Relaxed structures: Fd-3m ZrW2(111) on P63/mmc Ru(0001)

1 cell of ZrW2(111) on 4 of Ru(0001), with [01-1] along [11-20]; the film is strained by +0.4% and +0.4% in the plane and −0.2% along its normal. The learned potential PET-MAD placed the film on the substrate, for up to three pairs of terminations. DFT then relaxed up to 6 Å on each side of the interface, with the rest of the substrate held and the rest of the film rigid, and the same atoms of each slab alone.

The interface (24 Ru, 12 W and 6 Zr atoms), relaxed in r2SCAN+rVV10:
42
Lattice="5.3983 0 0 -2.6992 4.6751 0 0 0 38.4" pbc="T T F"
Ru 0.001 1.557 7.179
Ru 2.7 1.557 7.179
Ru -1.349 3.895 7.179
Ru 1.35 3.895 7.179
Ru 1.35 0.779 9.231
Ru 4.049 0.779 9.231
Ru 0 3.117 9.231
Ru 2.699 3.117 9.231
Ru -0.001 1.557 11.382
Ru 2.699 1.557 11.382
Ru -1.35 3.895 11.382
Ru 1.349 3.895 11.382
Ru 1.337 0.784 13.535
Ru 4.035 0.781 13.494
Ru -0.01 3.125 13.494
Ru 2.685 3.123 13.496
Ru -0.026 1.572 15.642
Ru 2.712 1.573 15.645
Ru -1.358 3.873 15.646
Ru 1.34 3.899 15.609
Ru 1.339 0.782 17.708
Ru 4.037 0.749 17.761
Ru 0.019 3.138 17.764
Ru 2.642 3.146 17.785
W 0.02 1.538 19.905
W 2.7 1.534 19.913
W -1.336 3.895 19.913
Zr 1.359 3.881 21.453
W 4.054 2.324 22.077
Zr 1.354 0.766 22.619
W 4.052 0.764 24.247
W 0.005 3.106 24.246
W 2.699 3.107 24.247
Zr 1.349 0.768 25.889
W 1.351 3.886 26.445
Zr 4.05 2.328 26.984
W 1.352 2.335 28.642
W 0.008 4.666 28.639
W 2.697 4.667 28.639
Zr -1.343 2.337 30.221
W 1.353 0.771 30.706
Zr 1.35 3.894 31.203

The strained slab of Fd-3m ZrW2(111) alone (12 W and 6 Zr atoms), relaxed in r2SCAN+rVV10:
18
Lattice="5.3983 0 0 -2.6992 4.6751 0 0 0 25.6" pbc="T T F"
W 0.001 1.545 7.192
W 2.632 1.54 7.167
W -1.388 3.937 7.168
Zr 1.309 3.902 8.634
W 3.997 2.35 9.271
Zr 1.313 0.783 9.812
W 4.007 0.782 11.454
W -0.037 3.125 11.454
W 2.65 3.127 11.454
Zr 1.306 0.787 13.101
W 1.307 3.905 13.657
Zr 4.007 2.348 14.196
W 2.664 0.01 15.851
W 5.353 0.011 15.851
W 1.309 2.355 15.854
Zr 4.012 2.356 17.433
W 1.31 0.79 17.918
Zr 1.307 3.913 18.415

The interface (24 Ru, 12 W and 6 Zr atoms), relaxed in r2SCAN+rVV10:
42
Lattice="5.3983 0 0 -2.6992 4.6751 0 0 0 38.4" pbc="T T F"
Ru 0.001 1.557 7.318
Ru 2.7 1.557 7.318
Ru -1.349 3.895 7.318
Ru 1.35 3.895 7.318
Ru 1.35 0.779 9.37
Ru 4.049 0.779 9.37
Ru 0 3.117 9.37
Ru 2.699 3.117 9.37
Ru -0.001 1.557 11.521
Ru 2.699 1.557 11.521
Ru -1.35 3.895 11.521
Ru 1.349 3.895 11.521
Ru 1.345 0.78 13.647
Ru 2.676 3.128 13.65
Ru 4.044 0.762 13.651
Ru 0.011 3.127 13.651
Ru -0.067 1.595 15.726
Ru 2.759 1.588 15.721
Ru -1.347 3.826 15.721
Ru 1.346 3.896 15.842
Ru 1.341 0.781 17.585
Ru 4.039 0.846 18.103
Ru -0.065 3.088 18.103
Ru 2.745 3.088 18.075
Zr 1.332 0.787 19.967
W 1.339 3.899 20.167
Zr 4.034 2.343 20.781
W 1.337 2.353 22.462
W -0.003 4.674 22.466
W 2.676 4.673 22.462
Zr 4.042 2.338 24.101
W 1.342 0.781 24.657
Zr 1.342 3.897 25.195
W -0.004 1.559 26.848
W 2.693 1.56 26.846
W -1.356 3.898 26.847
Zr 1.346 3.896 28.5
W 4.045 2.34 29.023
Zr 1.347 0.78 29.66
W 4.051 0.751 31.119
W 0.023 3.132 31.117
W 2.672 3.129 31.117

The strained slab of Fd-3m ZrW2(111) alone (12 W and 6 Zr atoms), relaxed in r2SCAN+rVV10:
18
Lattice="5.3983 0 0 -2.6992 4.6751 0 0 0 25.6" pbc="T T F"
Zr 1.347 0.775 7.167
W 1.339 3.897 7.674
Zr 4.041 2.335 8.205
W 2.683 0.002 9.769
W 5.388 0.002 9.77
W 1.337 2.335 9.771
Zr 4.036 2.338 11.411
W 1.339 0.778 11.946
Zr 1.337 3.895 12.493
W -0.009 1.558 14.145
W 2.688 1.559 14.143
W -1.361 3.897 14.144
Zr 1.341 3.895 15.798
W 4.04 2.339 16.32
Zr 1.342 0.779 16.957
W 4.046 0.75 18.416
W 0.018 3.13 18.415
W 2.667 3.127 18.415
